Relaxed structures: Cu7In3 with Fe on 6 of 28 Cu sites

The cell and atoms relaxed within their starting symmetry. The learned potential PET-MAD chose the sites of any additives.

The crystal (Cu22Fe6In12), relaxed in r2SCAN:
40
Lattice="6.7231 -0.0099 -0.0371 0.0217 9.1306 -0.0452 1.1982 2.8603 9.4761" pbc="T T T"
In 1.479 4.42 0.521
Cu 2.088 1.501 0.603
Cu 6.369 2.346 0.781
In 2.313 7.932 0.96
Cu 3.952 3.033 1.201
Cu 3.714 5.728 1.218
Cu 4.707 9.563 1.467
In 5.986 7.207 1.682
Cu 5.978 4.525 2.099
Cu 0.522 9.668 2.342
Cu 1.286 2.981 2.732
Cu 1.42 5.763 2.856
Cu 5.506 2.233 3.138
Cu 3.526 7.266 3.245
In 3.002 1.083 3.428
In 3.703 4.377 3.522
Cu 5.408 8.937 3.897
Cu 5.709 6.254 4.08
In 1.133 7.902 4.494
In 6.824 4.062 4.843
Fe 0.632 10.539 4.784
Cu 2.261 5.723 5.309
Cu 2.544 3.086 5.493
In 4.259 7.605 5.845
In 4.872 1.806 5.96
Cu 4.452 4.719 6.124
Fe 2.365 9.76 6.282
Cu 6.531 6.227 6.507
Fe 6.709 9.059 6.683
Fe 7.411 2.312 7.072
Cu 1.984 7.416 7.289
In 1.948 4.78 7.73
Cu 3.28 2.436 7.95
Cu 4.215 6.247 8.153
Cu 4.014 8.913 8.178
In 5.609 4.066 8.474
Fe 1.558 9.657 8.598
Cu 5.791 10.483 8.835
In 6.463 7.496 8.882
Fe 7.936 11.939 9.358
